Relaxed structures from a DFT study of Hf on W's site at the stacking fault on (110) in WSi2 (I4/mmm)

They can include metastable forms and reference structures, such as a clean host or a free molecule. Learned potentials proposed many of the starting structures, and made any amorphous part.

A guest at one site (HfSi88W43), relaxed in r2SCAN:
132
Lattice="9.0289 0 0 4.4602 7.8503 0 -2.2572 0 24.9182" pbc="T T T"
Si 1.114 0.648 1.166
Si 5.629 0.648 1.165
W 3.372 1.962 1.163
W 7.887 1.962 1.163
Si 5.631 3.277 1.166
Si 10.145 3.276 1.165
Si 3.344 4.573 1.166
Si 7.858 4.573 1.166
W 5.602 5.888 1.163
W 10.117 5.888 1.163
Si 7.861 7.202 1.166
Si 12.375 7.202 1.166
Si 2.258 1.314 3.434
Si 6.773 1.314 3.436
Si 4.487 2.61 3.434
Si 9 2.61 3.436
W 2.23 3.926 3.432
W 6.746 3.925 3.43
Si 4.49 5.24 3.434
Si 9.004 5.239 3.435
Si 6.715 6.535 3.435
Si 11.23 6.536 3.435
W 4.459 7.85 3.43
W 8.975 7.849 3.433
Si 1.111 0.647 5.705
Si 5.625 0.647 5.708
W 3.372 1.962 5.694
W 7.887 1.962 5.701
Si 5.633 3.277 5.704
Si 10.149 3.277 5.707
Si 3.345 4.571 5.701
Si 7.859 4.573 5.706
W 5.603 5.887 5.702
W 10.117 5.887 5.706
Si 7.86 7.203 5.701
Si 12.375 7.202 5.705
W 4.519 0.004 7.975
Si 2.246 1.306 7.964
Si 6.778 1.314 7.973
Si 4.498 2.618 7.964
Si 8.995 2.61 7.973
W 2.225 3.92 7.975
W 6.756 3.935 7.96
Si 4.491 5.235 7.976
Si 9.002 5.236 7.976
Si 6.714 6.54 7.976
Si 11.232 6.538 7.976
W 4.449 7.839 7.96
Si 1.133 0.626 10.239
Si 5.689 0.617 10.244
W 7.887 1.963 10.237
Si 1.054 3.308 10.243
Si 5.611 3.298 10.238
Si 7.877 4.577 10.241
W 5.603 5.888 10.24
W 10.117 5.888 10.232
Si 3.327 7.199 10.241
Hf 3.372 1.963 10.268
Si 3.374 4.581 10.253
Si 7.831 7.195 10.253
Si 3.411 0.6 12.486
Si 7.913 0.643 12.468
W 1.105 1.967 12.479
W 5.64 1.958 12.479
Si 3.334 3.326 12.485
Si 7.86 3.283 12.467
Si 5.633 4.566 12.473
Si 10.133 4.581 12.479
W 3.339 5.914 12.503
W 7.865 5.862 12.503
Si 5.571 7.209 12.473
Si 10.101 7.195 12.479
W 2.257 0.005 14.73
W 6.773 0.002 14.749
Si -0.003 1.317 14.736
Si 4.523 1.312 14.732
Si 2.222 2.615 14.732
Si 6.747 2.609 14.736
W 4.488 3.922 14.73
W 9 3.924 14.749
Si 2.23 5.24 14.743
Si 6.746 5.234 14.741
Si 4.459 6.543 14.741
Si 8.975 6.536 14.744
Si -1.146 0.647 17.008
Si 3.368 0.648 17.004
W 1.117 1.959 17.006
W 5.628 1.967 17.006
Si 3.376 3.278 17.004
Si 7.89 3.279 17.007
Si 1.085 4.571 17.01
Si 5.599 4.573 17.011
W 3.347 5.885 17.006
W 7.857 5.891 17.006
Si 5.605 7.203 17.011
Si 10.12 7.205 17.01
W 2.258 0 19.277
W 6.772 0 19.276
Si 0.002 1.315 19.275
Si 4.516 1.315 19.276
Si 2.229 2.611 19.277
Si 6.742 2.611 19.276
W 4.487 3.925 19.277
W 9.002 3.926 19.275
Si 2.232 5.24 19.277
Si 6.746 5.24 19.277
Si 4.458 6.536 19.278
Si 8.973 6.536 19.277
Si -1.143 0.649 21.546
Si 3.371 0.649 21.546
W 1.115 1.963 21.544
W 5.63 1.962 21.545
Si 3.373 3.277 21.546
Si 7.888 3.277 21.546
Si 1.087 4.574 21.546
Si 5.601 4.574 21.545
W 3.345 5.888 21.545
W 7.86 5.888 21.544
Si 5.604 7.202 21.546
Si 10.118 7.202 21.545
W 2.257 0 23.813
W 6.772 0 23.813
Si 0.001 1.314 23.815
Si 4.516 1.314 23.815
Si 2.229 2.611 23.815
Si 6.743 2.611 23.815
W 4.487 3.925 23.813
W 9.002 3.925 23.813
Si 2.231 5.239 23.815
Si 6.746 5.239 23.815
Si 4.459 6.536 23.815
Si 8.973 6.536 23.815

A guest at one site (HfSi88W43), relaxed in r2SCAN:
132
Lattice="9.0289 0 0 4.4602 7.8503 0 -2.2572 0 24.9182" pbc="T T T"
Si 1.116 0.649 1.163
Si 5.628 0.648 1.165
W 3.373 1.963 1.159
W 7.886 1.963 1.16
Si 5.63 3.276 1.165
Si 10.145 3.277 1.165
Si 3.344 4.573 1.165
Si 7.859 4.574 1.165
W 5.602 5.887 1.16
W 10.115 5.887 1.159
Si 7.861 7.202 1.166
Si 12.373 7.201 1.163
W 0 0 3.418
W 4.514 0 3.426
Si 2.259 1.314 3.437
Si 6.772 1.313 3.436
Si 4.487 2.611 3.437
Si 9.002 2.611 3.434
W 2.23 3.925 3.428
W 6.744 3.925 3.432
Si 4.487 5.239 3.434
Si 9.002 5.239 3.437
Si 6.717 6.537 3.436
Si 11.23 6.536 3.437
Si 5.624 0.647 5.708
Si 1.12 0.652 5.687
W 3.381 1.97 5.696
W 7.881 1.968 5.698
Si 5.629 3.278 5.708
Si 10.148 3.277 5.707
Si 3.342 4.573 5.708
Si 7.86 4.572 5.708
W 5.608 5.881 5.697
W 10.108 5.88 5.696
Si 7.866 7.203 5.708
Si 12.37 7.198 5.687
Hf 0 -0.001 8.01
W 4.514 -0.001 7.985
Si 2.262 1.316 7.976
Si 6.746 1.326 7.98
Si 4.48 2.612 7.98
Si 9.002 2.632 7.981
W 2.23 3.925 7.988
W 6.745 3.925 7.988
Si 4.488 5.218 7.981
Si 9.01 5.237 7.98
Si 6.744 6.523 7.98
Si 11.227 6.533 7.976
Si 5.648 0.65 10.25
Si 1.086 3.284 10.245
Si 5.602 3.279 10.246
Si 3.374 4.566 10.246
Si 7.887 4.571 10.246
Si 7.841 7.201 10.249
Si 1.169 0.649 10.266
W 3.388 1.967 10.262
W 7.879 1.976 10.265
W 5.609 5.874 10.265
W 10.102 5.883 10.262
Si 3.291 7.202 10.266
Si 3.404 0.64 12.475
Si 7.909 0.646 12.472
W 1.114 1.963 12.48
W 5.628 1.961 12.498
Si 3.345 3.284 12.472
Si 7.853 3.288 12.471
Si 5.637 4.562 12.471
Si 10.144 4.566 12.473
W 3.346 5.888 12.481
W 7.861 5.889 12.497
Si 5.58 7.204 12.471
Si 10.084 7.211 12.475
W 2.256 0.001 14.736
W 6.773 0 14.736
Si 0.004 1.312 14.734
Si 4.516 1.312 14.737
Si 2.229 2.611 14.735
Si 6.743 2.613 14.737
W 4.486 3.928 14.731
W 9.004 3.924 14.731
Si 2.231 5.24 14.735
Si 6.747 5.238 14.737
Si 4.456 6.539 14.734
Si 8.973 6.539 14.737
Si -1.145 0.647 17.006
Si 3.368 0.647 17.006
W 1.115 1.963 17.002
W 5.629 1.963 17.001
Si 3.375 3.279 17.005
Si 7.891 3.279 17.005
Si 1.084 4.572 17.005
Si 5.598 4.572 17.005
W 3.345 5.887 17.002
W 7.86 5.887 17.001
Si 5.606 7.204 17.005
Si 10.121 7.204 17.005
W 2.257 0 19.272
W 6.772 0 19.271
Si 0.002 1.315 19.274
Si 4.516 1.315 19.274
Si 2.228 2.61 19.274
Si 6.743 2.611 19.274
W 4.487 3.925 19.271
W 9.002 3.926 19.272
Si 2.232 5.24 19.274
Si 6.747 5.24 19.274
Si 4.458 6.536 19.274
Si 8.973 6.536 19.274
Si -1.143 0.649 21.544
Si 3.371 0.649 21.544
W 1.115 1.963 21.54
W 5.63 1.963 21.539
Si 3.373 3.277 21.544
Si 7.888 3.277 21.543
Si 1.087 4.574 21.544
Si 5.601 4.574 21.544
W 3.345 5.888 21.539
W 7.86 5.888 21.54
Si 5.604 7.202 21.543
Si 10.118 7.202 21.544
W 2.257 0 23.809
W 6.772 0 23.808
Si 0.001 1.315 23.813
Si 4.515 1.314 23.813
Si 2.229 2.611 23.813
Si 6.743 2.611 23.813
W 4.487 3.925 23.808
W 9.002 3.925 23.809
Si 2.231 5.239 23.813
Si 6.746 5.239 23.813
Si 4.459 6.536 23.813
Si 8.973 6.536 23.813

A guest at one site (HfSi88W43), relaxed in r2SCAN:
132
Lattice="9.0289 0 0 4.4602 7.8503 0 -2.2572 0 24.9182" pbc="T T T"
W 3.372 1.963 1.145
Si 1.114 0.649 1.165
Si 5.629 0.65 1.163
W 7.886 1.963 1.154
Si 5.63 3.277 1.165
Si 10.144 3.276 1.163
Si 3.345 4.574 1.163
Si 7.86 4.574 1.165
W 5.602 5.888 1.153
W 10.116 5.888 1.157
Si 7.859 7.202 1.163
Si 12.373 7.201 1.165
Si 2.25 1.309 3.416
Si 6.775 1.315 3.436
Si 4.494 2.616 3.416
Si 8.998 2.611 3.437
W 2.223 3.937 3.42
W 6.753 3.931 3.42
Si 4.49 5.241 3.436
Si 9 5.238 3.438
Si 6.715 6.535 3.437
Si 11.233 6.537 3.438
W 4.451 7.845 3.421
W 8.981 7.839 3.42
Si 1.112 0.647 5.71
Si 5.649 0.634 5.709
Hf 3.372 1.962 5.717
W 7.887 1.962 5.717
Si 5.633 3.278 5.71
Si 10.125 3.291 5.708
Si 3.342 4.597 5.709
Si 7.851 4.569 5.71
W 5.602 5.888 5.719
W 10.117 5.888 5.72
Si 7.863 7.179 5.708
Si 12.383 7.206 5.709
Si 2.252 1.306 8.004
Si 6.777 1.312 7.983
Si 4.493 2.619 8.005
Si 8.997 2.613 7.984
W 2.224 3.933 8.017
W 6.754 3.93 8.01
Si 4.491 5.239 7.983
Si 9.001 5.238 7.982
Si 6.714 6.536 7.983
Si 11.233 6.536 7.982
W 4.45 7.844 8.01
W 8.98 7.842 8.017
Si 1.143 0.645 10.248
Si 5.662 0.645 10.248
Si 1.082 3.28 10.248
Si 5.602 3.28 10.247
Si 3.378 4.569 10.249
Si 7.889 4.571 10.247
Si 3.316 7.204 10.246
Si 7.826 7.206 10.249
W 3.372 1.962 10.269
W 7.887 1.963 10.257
W 5.603 5.888 10.258
W 10.116 5.888 10.253
Si 3.401 0.643 12.474
Si 7.915 0.643 12.473
W 1.115 1.964 12.486
W 5.63 1.961 12.485
Si 3.344 3.282 12.474
Si 7.858 3.282 12.472
Si 5.63 4.568 12.474
Si 10.145 4.569 12.471
W 3.344 5.888 12.483
W 7.861 5.887 12.484
Si 5.574 7.207 12.474
Si 10.09 7.206 12.471
W 2.257 0 14.731
W 6.773 0 14.731
Si 0.002 1.313 14.736
Si 4.518 1.313 14.735
Si 2.228 2.613 14.735
Si 6.743 2.613 14.735
W 4.488 3.926 14.731
W 9.002 3.926 14.731
Si 2.233 5.238 14.735
Si 6.747 5.238 14.736
Si 4.458 6.538 14.735
Si 8.973 6.538 14.735
Si -1.146 0.646 17.004
Si 3.369 0.647 17.004
W 1.115 1.962 16.998
W 5.629 1.963 16.998
Si 3.376 3.279 17.004
Si 7.89 3.279 17.004
Si 1.084 4.572 17.004
Si 5.598 4.572 17.004
W 3.345 5.887 16.998
W 7.859 5.888 16.998
Si 5.606 7.204 17.004
Si 10.121 7.204 17.004
W 2.257 0 19.267
W 6.772 0 19.268
Si 0.002 1.315 19.272
Si 4.517 1.315 19.272
Si 2.228 2.611 19.273
Si 6.742 2.61 19.273
W 4.487 3.925 19.268
W 9.002 3.925 19.267
Si 2.232 5.24 19.272
Si 6.747 5.24 19.273
Si 4.458 6.535 19.273
Si 8.973 6.536 19.273
Si -1.144 0.648 21.542
Si 3.371 0.649 21.542
W 1.115 1.963 21.535
W 5.63 1.963 21.535
Si 3.374 3.277 21.542
Si 7.888 3.277 21.542
Si 1.087 4.574 21.542
Si 5.601 4.574 21.542
W 3.345 5.888 21.535
W 7.86 5.888 21.535
Si 5.603 7.202 21.542
Si 10.118 7.202 21.542
W 2.258 0 23.804
W 6.77 -0.001 23.803
Si 0 1.314 23.81
Si 4.515 1.315 23.812
Si 2.23 2.612 23.81
Si 6.743 2.61 23.812
W 4.489 3.926 23.803
W 9.002 3.926 23.804
Si 2.232 5.239 23.812
Si 6.746 5.24 23.812
Si 4.458 6.537 23.811
Si 8.973 6.536 23.812

A guest at one site (HfSi88W43), relaxed in r2SCAN:
132
Lattice="9.0289 0 0 4.4602 7.8503 0 -2.2572 0 24.9182" pbc="T T T"
Si 1.114 0.648 1.169
Si 5.649 0.636 1.168
Hf 3.372 1.962 1.17
W 7.887 1.962 1.17
Si 5.631 3.276 1.169
Si 10.125 3.288 1.168
Si 3.344 4.597 1.168
Si 7.854 4.571 1.168
W 5.603 5.887 1.17
W 10.117 5.887 1.17
Si 7.861 7.178 1.168
Si 12.379 7.204 1.168
Si 6.775 1.313 3.443
Si 8.999 2.611 3.443
Si 4.49 5.241 3.443
Si 9.002 5.238 3.44
Si 6.715 6.533 3.443
Si 11.232 6.536 3.44
Si 2.252 1.31 3.466
Si 4.494 2.614 3.466
W 2.224 3.936 3.467
W 6.753 3.93 3.463
W 4.452 7.845 3.464
W 8.982 7.838 3.467
Si 1.112 0.646 5.714
Si 5.626 0.647 5.715
W 3.373 1.962 5.744
W 7.887 1.962 5.734
Si 5.634 3.278 5.714
Si 10.148 3.277 5.715
Si 3.343 4.571 5.715
Si 7.858 4.572 5.714
W 5.603 5.887 5.734
W 10.117 5.887 5.731
Si 7.863 7.204 5.715
Si 12.377 7.202 5.714
Si 2.258 1.311 7.987
Si 6.774 1.313 7.985
Si 4.487 2.613 7.987
Si 9 2.612 7.985
W 2.23 3.925 8.001
W 6.746 3.925 8.001
Si 4.49 5.237 7.985
Si 9.004 5.238 7.984
Si 6.715 6.538 7.985
Si 11.229 6.537 7.984
W 4.458 7.849 8.001
W 8.975 7.849 8.001
Si 1.143 0.645 10.247
Si 5.657 0.645 10.247
W 3.372 1.963 10.247
W 7.887 1.963 10.247
Si 1.087 3.28 10.246
Si 5.602 3.28 10.247
Si 3.373 4.571 10.247
Si 7.888 4.571 10.246
W 5.603 5.888 10.248
W 10.117 5.888 10.248
Si 3.317 7.205 10.246
Si 7.831 7.205 10.246
Si 3.4 0.645 12.471
Si 7.915 0.645 12.47
W 1.115 1.963 12.476
W 5.629 1.963 12.476
Si 3.344 3.28 12.47
Si 7.859 3.281 12.47
Si 5.63 4.57 12.471
Si 10.145 4.57 12.471
W 3.345 5.888 12.476
W 7.859 5.888 12.475
Si 5.575 7.206 12.47
Si 10.089 7.206 12.47
W 2.257 0.001 14.722
W 6.772 0.001 14.722
Si 0.002 1.313 14.732
Si 4.516 1.313 14.732
Si 2.228 2.613 14.732
Si 6.742 2.613 14.732
W 4.487 3.926 14.723
W 9.002 3.926 14.722
Si 2.232 5.238 14.732
Si 6.747 5.239 14.732
Si 4.458 6.538 14.732
Si 8.972 6.538 14.732
Si -1.147 0.647 17.001
Si 3.368 0.647 17.001
W 1.115 1.963 16.989
W 5.629 1.963 16.989
Si 3.376 3.279 17
Si 7.89 3.279 17.001
Si 1.083 4.572 17.001
Si 5.598 4.572 17.001
W 3.345 5.888 16.989
W 7.859 5.888 16.988
Si 5.606 7.204 17.001
Si 10.12 7.204 17.001
W 2.257 0 19.258
W 6.77 -0.001 19.258
Si 0.001 1.315 19.267
Si 4.516 1.316 19.269
Si 2.229 2.611 19.267
Si 6.742 2.61 19.269
W 4.488 3.926 19.258
W 9.001 3.926 19.258
Si 2.232 5.24 19.269
Si 6.747 5.241 19.269
Si 4.457 6.536 19.269
Si 8.972 6.536 19.269
Si -1.143 0.649 21.54
Si 3.371 0.65 21.539
W 1.115 1.963 21.516
W 5.629 1.963 21.526
Si 3.373 3.277 21.54
Si 7.888 3.276 21.538
Si 1.088 4.573 21.539
Si 5.603 4.575 21.54
W 3.345 5.888 21.526
W 7.86 5.888 21.529
Si 5.602 7.203 21.539
Si 10.116 7.201 21.54
Si -0.007 1.309 23.789
Si 4.517 1.314 23.811
Si 2.237 2.616 23.789
Si 6.742 2.611 23.811
W 4.496 3.93 23.794
W 8.995 3.937 23.79
Si 2.232 5.241 23.811
Si 6.743 5.238 23.815
Si 4.459 6.535 23.811
Si 8.976 6.537 23.815
W 6.724 7.839 23.79
W 11.224 7.846 23.794

A guest at one site (HfSi88W43), relaxed in r2SCAN:
132
Lattice="9.0289 0 0 4.4602 7.8503 0 -2.2572 0 24.9182" pbc="T T T"
Si 1.113 0.648 1.172
Si 5.636 0.652 1.195
W 3.366 1.974 1.195
W 7.895 1.967 1.191
Si 5.631 3.278 1.172
Si 10.143 3.275 1.169
Si 3.346 4.574 1.169
Si 7.858 4.571 1.172
W 5.594 5.883 1.191
W 10.124 5.876 1.195
Si 7.853 7.197 1.195
Si 12.377 7.201 1.172
Si 2.26 1.313 3.445
Si 6.774 1.314 3.444
Si 4.487 2.609 3.445
Si 9.002 2.611 3.444
Si 4.488 5.238 3.444
Si 9.003 5.24 3.445
Si 6.716 6.535 3.444
Si 11.23 6.536 3.446
W 0 0 3.459
W 4.515 -0.001 3.469
W 2.231 3.925 3.456
W 6.745 3.925 3.459
Si 1.112 0.645 5.714
Si 5.627 0.647 5.716
W 3.372 1.962 5.729
W 7.889 1.963 5.729
Si 5.634 3.278 5.714
Si 10.149 3.278 5.713
Si 3.341 4.571 5.714
Si 7.856 4.572 5.714
W 5.601 5.886 5.729
W 10.118 5.887 5.729
Si 7.863 7.203 5.716
Si 12.378 7.204 5.714
W 0 -0.001 7.996
W 4.514 -0.001 7.996
Si 2.26 1.312 7.983
Si 6.774 1.312 7.983
Si 4.485 2.612 7.983
Si 9 2.612 7.983
W 2.23 3.924 7.996
W 6.744 3.924 7.996
Si 4.49 5.237 7.983
Si 9.004 5.237 7.983
Si 6.715 6.537 7.983
Si 11.23 6.537 7.983
Si 1.143 0.645 10.245
Si 5.657 0.645 10.245
W 3.373 1.962 10.243
W 7.887 1.963 10.242
Si 1.087 3.28 10.244
Si 5.601 3.28 10.244
Si 3.373 4.57 10.245
Si 7.888 4.57 10.245
W 5.602 5.888 10.242
W 10.117 5.888 10.243
Si 3.317 7.205 10.244
Si 7.832 7.205 10.244
Si 3.4 0.645 12.469
Si 7.915 0.645 12.468
W 1.115 1.963 12.47
W 5.629 1.963 12.471
Si 3.344 3.28 12.468
Si 7.859 3.28 12.468
Si 5.63 4.57 12.468
Si 10.145 4.57 12.469
W 3.345 5.888 12.471
W 7.859 5.888 12.47
Si 5.575 7.205 12.468
Si 10.089 7.205 12.468
W 2.257 0.001 14.717
W 6.772 0.001 14.717
Si 0.002 1.313 14.73
Si 4.517 1.313 14.73
Si 2.228 2.613 14.73
Si 6.742 2.613 14.73
W 4.488 3.926 14.717
W 9.002 3.926 14.717
Si 2.232 5.238 14.73
Si 6.747 5.238 14.73
Si 4.457 6.538 14.73
Si 8.972 6.538 14.73
Si -1.146 0.647 16.999
Si 3.369 0.648 16.997
W 1.114 1.963 16.984
W 5.63 1.964 16.983
Si 3.376 3.279 16.999
Si 7.891 3.28 16.999
Si 1.083 4.572 16.999
Si 5.598 4.573 16.999
W 3.343 5.887 16.983
W 7.859 5.888 16.984
Si 5.604 7.204 16.997
Si 10.12 7.205 16.999
W 2.257 0.001 19.244
W 6.771 0 19.253
Si 0.001 1.314 19.267
Si 4.516 1.315 19.269
Si 2.229 2.611 19.268
Si 6.744 2.612 19.269
W 4.487 3.926 19.253
W 9.001 3.925 19.257
Si 2.23 5.239 19.269
Si 6.745 5.241 19.267
Si 4.458 6.536 19.269
Si 8.972 6.537 19.268
Si -1.145 0.649 21.541
Si 3.379 0.653 21.517
W 1.108 1.974 21.518
W 5.637 1.968 21.521
Si 3.373 3.279 21.54
Si 7.885 3.276 21.544
Si 1.089 4.575 21.544
Si 5.601 4.573 21.541
W 3.337 5.883 21.521
W 7.866 5.877 21.518
Si 5.595 7.198 21.517
Si 10.119 7.202 21.541
Hf 2.257 0 23.816
W 6.772 0 23.816
Si -0.019 1.326 23.816
Si 4.516 1.314 23.816
Si 2.228 2.635 23.815
Si 6.739 2.609 23.816
W 4.487 3.925 23.816
W 9.002 3.925 23.816
Si 2.235 5.242 23.816
Si 6.746 5.216 23.816
Si 4.459 6.536 23.815
Si 8.993 6.524 23.815
